Relaxed structures: amorphous Fe55B32W13

A learned potential made each cell by melting and quenching, and DFT then relaxed it at 0 K.

A cell of the glass, with its volume free (32 B, 55 Fe and 13 W atoms), relaxed in r2SCAN:
100
Lattice="10.0876 0 0 0 10.0876 0 0 0 10.0876" pbc="T T T"
W 9.948 10.001 0.067
B 1.1 8.139 0.309
W 3.574 1.006 0.631
Fe 3.594 8.297 0.69
Fe 8.123 1.694 0.917
Fe 0.963 2.052 0.959
Fe 5.867 2.918 1.004
B 9.469 3.331 1.002
Fe 7.684 6.55 1.018
Fe 7.591 9.356 1.13
B 5.247 9.577 1.075
B 6.379 4.871 1.328
Fe 4.582 6.001 1.295
W 3.07 3.713 1.425
B 9.516 5.133 1.455
W 1.566 6.264 1.611
Fe 9.644 8.004 1.822
Fe 1.743 9.394 1.881
Fe 7.918 3.965 2.397
Fe 5.776 8.184 2.381
Fe 6.001 0.948 2.451
Fe 9.831 0.767 2.623
B 4.214 2.144 2.58
Fe 0.586 3.708 2.597
B 7.837 7.686 2.797
Fe 2.23 1.56 2.871
B 3.256 5.349 2.945
B 7.856 1.789 3.042
Fe 5.229 4.032 3.034
Fe 6.58 6.011 2.995
Fe 3.353 7.447 3.054
Fe 7.849 9.743 3.448
Fe 3.809 9.818 3.383
B 1.595 5.323 3.612
W 9.42 5.911 3.614
B 1.476 0.005 3.864
B 6.711 2.915 3.91
Fe 1.17 8.031 3.963
B 9.081 8.088 3.985
B 5.879 9.645 4.131
W 2.883 3.542 4.283
B 4.882 8.187 4.263
Fe 8.827 3.217 4.449
B 8.687 1.174 4.512
Fe 4.677 5.884 4.473
Fe 4.949 1.611 4.58
Fe 0.681 1.899 4.749
B 0.693 4.191 4.66
Fe 7.182 4.875 4.912
W 6.955 7.666 4.888
Fe 9.867 9.706 5.092
Fe 2.672 0.78 5.471
Fe 1.576 5.935 5.546
Fe 3.397 7.635 5.525
B 7.048 2.527 5.612
Fe 5.315 3.736 5.607
Fe 7.136 0.151 5.864
Fe 9.456 7.337 6.023
Fe 4.855 9.459 6.004
B 3.694 2.516 6.177
Fe 9.449 4.765 6.288
Fe 8.777 1.764 6.51
B 7.649 6.158 6.454
Fe 3.365 4.692 6.575
Fe 1.409 3.233 6.672
Fe 1.583 8.197 6.801
B 8.95 9.45 6.861
W 5.451 6.234 7.084
B 2.955 9.801 7.196
W 5.701 1.792 7.347
B 2.942 6.539 7.292
Fe 7.359 8.245 7.308
W 0.715 0.549 7.378
W 7.336 3.993 7.478
B 5.054 4.127 7.685
Fe 0.903 5.801 7.765
Fe 2.993 1.695 7.926
Fe 4.038 8.221 7.936
B 5.88 9.633 7.969
Fe 9.938 8.251 8.319
B 4.281 0.175 8.427
Fe 7.97 0.215 8.532
B 9.376 4.712 8.51
Fe 7.959 6.352 8.477
W 9.533 2.488 8.879
Fe 3.231 4.811 8.976
B 7.188 2.33 9.107
Fe 2.258 6.959 9.236
Fe 2.235 9.461 9.153
B 1.483 1.317 9.29
Fe 4.547 2.873 9.267
B 4.328 6.667 9.323
Fe 5.835 5.155 9.445
B 2.373 2.797 9.602
W 6.04 8.025 9.597
B 8.34 8.159 9.635
Fe 5.953 0.767 9.764
Fe 9.798 6.463 9.881
Fe 0.904 4.415 9.996
Fe 7.965 4.26 10.052

A cell of the glass, with its volume free (32 B, 55 Fe and 13 W atoms), relaxed in r2SCAN:
100
Lattice="10.0985 0 0 0 10.0985 0 0 0 10.0985" pbc="T T T"
Fe 2.187 4.061 0.05
Fe 4.212 6.468 0.196
B 3.078 2.04 0.285
Fe 1.75 6.698 0.387
Fe 9.478 7.139 0.37
Fe 8.43 9.34 0.4
Fe 5.056 1.113 0.499
B 0.13 5.169 0.518
B 4.159 4.388 0.619
B 5.65 3.15 0.928
B 7.172 4.048 0.893
W 6.96 6.893 0.898
Fe 10.022 0.939 1.062
B 5.096 8.104 1.064
B 1.59 2.237 1.151
Fe 7.621 1.713 1.28
Fe 2.538 0.376 1.386
B 4.315 9.516 1.596
Fe 5.536 5.1 1.877
B 0.405 6.378 1.962
Fe 0.539 8.73 1.985
Fe 2.881 7.965 2.12
W 3.652 2.874 2.247
W 8.625 5.043 2.235
Fe 3.008 5.46 2.215
W 6.384 9.541 2.245
W 1 4.017 2.34
B 5.582 1.678 2.462
Fe 8.686 7.589 2.77
Fe 4.97 7.251 2.955
Fe 8.73 0.031 3.11
Fe 6.593 3.469 3.08
B 2.029 9.507 3.2
B 7.098 1.415 3.3
Fe 8.985 2.541 3.299
Fe 3.969 0.343 3.408
W 1.26 1.429 3.44
Fe 6.805 5.915 3.846
Fe 1.028 6.468 3.934
B 3.191 6.528 3.945
Fe 4.376 4.824 4.09
B 10.06 4.315 4.196
B 5.166 8.935 4.189
Fe 7.07 8.107 4.434
Fe 0.403 9.041 4.392
Fe 4.894 2.356 4.614
Fe 2.892 8.386 4.674
B 9.525 0.895 4.806
Fe 2.193 3.52 4.841
Fe 6.6 0.209 4.906
B 2.981 1.429 4.953
Fe 7.414 2.4 5.148
B 6.152 4.275 5.057
Fe 8.246 4.592 5.139
Fe 8.907 6.952 5.349
Fe 4.912 7.11 5.372
Fe 9.902 2.769 5.644
Fe 0.411 5.172 5.946
Fe 4.396 9.893 5.927
Fe 8.717 9.272 6.039
B 4.901 5.057 6.121
W 2.735 5.87 6.193
W 1.165 0.806 6.28
B 5.739 1.41 6.321
W 0.962 7.999 6.624
Fe 6.88 5.888 6.729
B 3.336 8.029 6.671
Fe 3.599 1.917 6.871
Fe 6.523 8.442 6.873
W 5.995 3.416 7.128
B 3.809 4.109 7.145
B 8.896 5.702 7.095
W 7.896 1.23 7.26
W 1.635 3.429 7.53
Fe 8.809 3.699 7.536
Fe 4.825 6.581 7.805
B 4.561 8.701 7.79
Fe 2.71 9.748 7.779
B 9.952 1.91 7.948
Fe 5.371 0.595 8.188
Fe 8.578 7.518 8.182
B 7.824 9.395 8.276
W 0.605 5.63 8.443
Fe 9.911 9.813 8.377
B 2.957 5.19 8.463
Fe 2.694 7.317 8.49
B 6.707 6.66 8.741
B 0.53 7.771 8.794
Fe 4.196 3.062 9.015
B 3.556 1.009 9.07
Fe 1.552 1.461 9.159
Fe 6.978 2.686 9.324
Fe 6.18 8.652 9.343
B 8.787 1.325 9.418
Fe 5.827 4.838 9.443
Fe 8.251 5.197 9.36
B 7.06 0.575 9.467
Fe 3.858 9.024 9.778
Fe 9.813 3.173 9.907
Fe 1.432 9.146 9.923

A cell of the glass, with its volume free (32 B, 55 Fe and 13 W atoms), relaxed in r2SCAN:
100
Lattice="10.0959 0 0 0 10.0959 0 0 0 10.0959" pbc="T T T"
B 6.152 3.227 0.019
B 8.657 8.492 0.128
Fe 5.014 9.029 0.138
Fe 9.553 4.944 0.211
W 2.788 2.516 0.282
Fe 6.839 1.328 0.416
Fe 3.895 6.634 0.843
Fe 10.071 2.206 1.01
B 7.705 5.558 1.04
B 1.226 3.939 1.156
Fe 7.801 3.377 1.405
Fe 2.605 8.77 1.37
Fe 5.153 2.906 1.645
Fe 9.939 9.567 1.588
Fe 8.987 7.226 1.674
W 7.201 9.236 1.711
Fe 1.962 0.828 1.911
B 8.499 1.146 1.918
Fe 5.806 5.115 1.884
Fe 3.229 4.494 1.966
W 4.576 0.456 2.084
B 9.854 3.987 2.132
Fe 0.968 5.745 2.065
B 7.025 6.836 2.09
B 0.835 7.833 2.265
B 3.351 2.39 2.495
Fe 5.203 7.687 2.67
B 0.081 1.077 2.852
Fe 6.688 1.568 2.999
Fe 1.434 2.996 2.971
Fe 2.744 7.136 3.047
W 8.424 5.294 3.208
B 4.276 5.731 3.28
B 9.514 8.461 3.28
B 6.72 3.669 3.465
Fe 1.325 9.341 3.652
B 6.139 9.553 3.736
Fe 8.474 0.087 3.818
W 8.945 2.759 3.812
Fe 7.643 7.876 3.877
Fe 0.26 6.792 4.075
Fe 2.879 1.302 4.231
Fe 2.252 5.134 4.156
B 5.119 0.95 4.272
W 4.425 3.356 4.289
Fe 6.18 5.736 4.282
W 3.889 9.103 4.353
Fe 0.543 1.091 4.924
B 9.68 4.69 5.141
Fe 1.242 3.35 5.325
Fe 2.132 7.566 5.345
W 6.734 2.136 5.493
Fe 4.113 5.902 5.505
Fe 5.803 7.875 5.466
Fe 9.794 8.905 5.476
B 8.705 0.873 5.721
Fe 7.666 4.396 5.704
B 5.672 4.39 5.862
W 8.591 6.685 5.929
Fe 7.436 9.407 6.042
B 2.906 4.279 6.07
B 2.918 2.36 6.23
Fe 2.137 10.013 6.241
Fe 1.099 5.617 6.32
W 4.644 0.79 6.421
Fe 9.325 2.663 6.384
B 1.163 1.875 6.804
Fe 3.847 8.18 6.894
B 7.005 7.574 7.172
Fe 4.468 3.487 7.259
Fe 9.958 0.329 7.419
Fe 5.789 5.908 7.37
B 7.677 3.177 7.503
W 1.087 7.992 7.495
Fe 9.222 4.704 7.597
Fe 7.437 0.98 7.849
Fe 1.779 3.666 7.803
Fe 3.106 5.878 7.786
Fe 5.818 9.004 7.977
B 7.86 6.327 8.06
B 9.581 6.643 8.086
Fe 2.617 1.352 8.162
Fe 8.563 8.458 8.199
B 0.91 5.729 8.425
B 3.996 9.932 8.387
B 6.359 2.804 8.473
Fe 9.48 2.497 8.738
B 4.671 7.028 8.921
Fe 3.02 8.324 9.145
Fe 4.922 1.553 9.188
Fe 7.3 4.595 9.169
Fe 4.682 4.642 9.502
B 7.134 9.391 9.543
Fe 1.174 0.082 9.624
B 0.902 3.529 9.624
Fe 8.897 0.424 9.805
Fe 2.174 5.218 9.931
W 6.733 7.099 9.858
W 0.669 7.46 10.041
B 3.312 0.261 10.057
